Relaxed structures: P-6m2 MoP(10-10) on P42/mnm ZnSb2O6(100)

4 cells of MoP(10-10) on 1 of ZnSb2O6(100), with [1-213] along [010]; the film is strained by +3.6% and +2.0% in the plane and −1.8% along its normal. The learned potential PET-MAD placed the film on the substrate, for up to three pairs of terminations. DFT then relaxed up to 6 Å on each side of the interface, with the rest of the substrate held and the rest of the film rigid, and the same atoms of each slab alone.

The interface (20 Mo, 48 O, 20 P, 16 Sb and 8 Zn atoms), relaxed in r2SCAN+rVV10:
112
Lattice="4.6675 0 0 0 9.299 0 0 0 44.8" pbc="T T F"
O 2.943 2.947 6.545
O 2.948 6.352 6.546
O 3.112 0 6.707
Zn 2.572 4.65 7.384
Sb 2.387 1.566 7.694
Sb 2.388 7.731 7.694
O 1.287 0 8.409
O 1.242 3.003 8.488
O 1.242 6.295 8.486
O 3.711 4.65 9.112
O 3.666 1.577 9.158
O 3.665 7.724 9.159
Zn 0.031 0.002 10.046
Sb 4.65 3.098 9.993
Sb 4.65 6.203 9.992
O 0.945 1.612 10.915
O 0.886 4.651 10.864
O 0.945 7.689 10.915
O 3.271 3.051 11.427
O 3.272 6.248 11.428
O 3.228 0.001 11.47
Sb 2.334 1.559 12.345
Zn 2.334 4.65 12.345
Sb 2.334 7.74 12.345
O 1.449 0 13.229
O 1.404 3.04 13.275
O 1.404 6.259 13.275
O 3.737 1.609 13.749
O 3.737 7.689 13.749
O 3.783 4.65 13.794
Zn 0 0 14.679
Sb 0 3.091 14.679
Sb 0 6.208 14.679
O 0.93 1.609 15.609
O 0.885 4.65 15.563
O 0.93 7.689 15.609
O 3.218 0 16.128
O 3.264 3.04 16.082
O 3.264 6.259 16.082
Sb 2.334 1.559 17.012
Zn 2.334 4.65 17.012
Sb 2.334 7.74 17.012
O 1.449 0 17.897
O 1.404 3.04 17.942
O 1.404 6.259 17.942
O 3.737 1.609 18.416
O 3.737 7.689 18.416
O 3.783 4.65 18.462
Zn 0 0 19.346
Sb 0 3.091 19.346
Sb 0 6.208 19.346
O 0.889 4.648 20.247
O 0.927 1.619 20.27
O 0.927 7.686 20.267
O 3.218 0.015 20.765
O 3.275 3.056 20.793
O 3.287 6.237 20.782
Sb 2.339 7.745 21.638
Sb 2.325 1.568 21.666
Zn 2.331 4.633 21.761
O 1.419 0.005 22.478
O 1.386 2.983 22.687
O 1.442 6.284 22.652
O 3.707 1.527 23.115
O 3.682 7.76 23.079
O 3.833 4.586 23.272
Zn 4.651 0.01 23.818
Sb 4.641 6.257 24.044
Sb 4.667 2.953 24.159
O 1.206 4.48 25.056
O 1.15 8.452 25.09
O 1.204 1.807 25.263
P 3.51 1.965 26.518
P 1.16 8.768 26.623
P 1.257 4.385 26.668
P 3.505 6.561 26.671
Mo 1.179 1.929 27.387
Mo 3.508 8.906 27.547
Mo 3.544 4.307 27.624
Mo 1.203 6.57 27.721
P 0.026 0.797 29.322
P 2.329 3.083 29.344
P 2.397 7.775 29.441
P 0.002 5.425 29.464
Mo 2.351 0.792 30.266
Mo 0.018 3.099 30.27
Mo 2.354 5.425 30.3
Mo 0.034 7.766 30.298
P 3.523 1.945 32.122
P 1.19 4.269 32.122
P 3.523 6.594 32.122
P 1.19 8.919 32.122
Mo 1.19 1.946 33.025
Mo 3.523 4.271 33.025
Mo 1.19 6.595 33.025
Mo 3.523 8.92 33.025
P 0.022 0.781 34.876
P 2.356 3.105 34.876
P 0.022 5.43 34.876
P 2.356 7.755 34.876
Mo 2.358 0.781 35.766
Mo 0.024 3.105 35.766
Mo 2.358 5.43 35.766
Mo 0.024 7.755 35.766
P 3.526 1.943 37.673
P 1.192 4.268 37.673
P 3.526 6.593 37.673
P 1.192 8.918 37.673
Mo 1.192 1.944 38.281
Mo 3.526 4.269 38.281
Mo 1.192 6.593 38.281
Mo 3.526 8.918 38.281

The slab of P42/mnm ZnSb2O6(100) alone (48 O, 16 Sb and 8 Zn atoms), relaxed in r2SCAN+rVV10:
72
Lattice="4.6675 0 0 0 9.299 0 0 0 32" pbc="T T F"
O 2.943 2.947 6.7
O 2.948 6.352 6.701
O 3.112 0 6.862
Zn 2.572 4.65 7.539
Sb 2.387 1.566 7.849
Sb 2.388 7.731 7.849
O 1.287 0 8.564
O 1.242 3.003 8.643
O 1.242 6.295 8.641
O 3.666 1.577 9.313
O 3.711 4.65 9.267
O 3.665 7.724 9.314
Sb 4.65 3.098 10.148
Sb 4.65 6.203 10.147
Zn 0.031 0.002 10.201
O 0.886 4.651 11.019
O 0.945 1.612 11.07
O 0.945 7.689 11.069
O 3.228 0.001 11.625
O 3.271 3.051 11.582
O 3.272 6.248 11.583
Sb 2.334 1.559 12.5
Zn 2.334 4.65 12.5
Sb 2.334 7.74 12.5
O 1.449 0 13.384
O 1.404 3.04 13.43
O 1.404 6.259 13.43
O 3.737 1.609 13.903
O 3.783 4.65 13.949
O 3.737 7.689 13.903
Zn 0 0 14.834
Sb 0 3.091 14.834
Sb 0 6.208 14.834
O 0.885 4.65 15.718
O 0.93 1.609 15.764
O 0.93 7.689 15.764
O 3.264 3.04 16.237
O 3.264 6.259 16.237
O 3.218 0 16.283
Sb 2.334 1.559 17.167
Zn 2.334 4.65 17.167
Sb 2.334 7.74 17.167
O 1.449 0 18.052
O 1.404 3.04 18.097
O 1.404 6.259 18.097
O 3.737 1.609 18.571
O 3.783 4.65 18.616
O 3.737 7.689 18.571
Zn 0 0 19.501
Sb 0 3.091 19.501
Sb 0 6.208 19.501
O 0.941 1.603 20.416
O 0.891 4.65 20.371
O 0.941 7.696 20.416
O 3.279 3.034 20.921
O 3.279 6.265 20.921
O 3.219 0 20.982
Sb 2.318 1.553 21.849
Zn 2.366 4.65 21.794
Sb 2.318 7.746 21.849
O 1.381 0 22.728
O 1.325 3.066 22.678
O 1.325 6.234 22.678
O 3.573 1.659 23.348
O 3.573 7.641 23.348
O 3.618 4.65 23.427
Sb 0.05 3.087 24.136
Sb 0.05 6.212 24.136
Zn 0.282 0 24.477
O 0.785 4.65 25.106
O 0.618 1.716 25.285
O 0.618 7.583 25.285

The strained slab of P-6m2 MoP(10-10) alone (20 Mo and 20 P atoms), relaxed in r2SCAN+rVV10:
40
Lattice="4.6675 0 0 0 9.299 0 0 0 25.6" pbc="T T F"
P 3.498 1.928 6.965
P 1.164 4.253 6.965
P 3.498 6.577 6.965
P 1.164 8.902 6.965
Mo 1.164 1.928 7.94
Mo 3.498 4.253 7.94
Mo 1.164 6.578 7.94
Mo 3.498 8.902 7.94
P 4.665 0.766 9.733
P 2.332 3.09 9.733
P 4.665 5.415 9.733
P 2.331 7.74 9.733
Mo 2.332 0.765 10.623
Mo 4.665 3.09 10.623
Mo 2.331 5.414 10.623
Mo 4.665 7.739 10.623
P 3.499 1.927 12.461
P 1.165 4.252 12.461
P 3.499 6.577 12.461
P 1.165 8.902 12.461
Mo 1.165 1.928 13.364
Mo 3.499 4.253 13.364
Mo 1.165 6.578 13.364
Mo 3.499 8.903 13.364
P 4.665 0.763 15.215
P 2.331 3.088 15.215
P 4.665 5.413 15.215
P 2.331 7.738 15.215
Mo 2.333 0.763 16.105
Mo 4.667 3.088 16.105
Mo 2.333 5.413 16.105
Mo 4.667 7.738 16.105
P 3.501 1.926 18.012
P 1.167 4.251 18.012
P 3.501 6.576 18.012
P 1.167 8.9 18.012
Mo 1.167 1.926 18.62
Mo 3.501 4.251 18.62
Mo 1.167 6.576 18.62
Mo 3.501 8.901 18.62
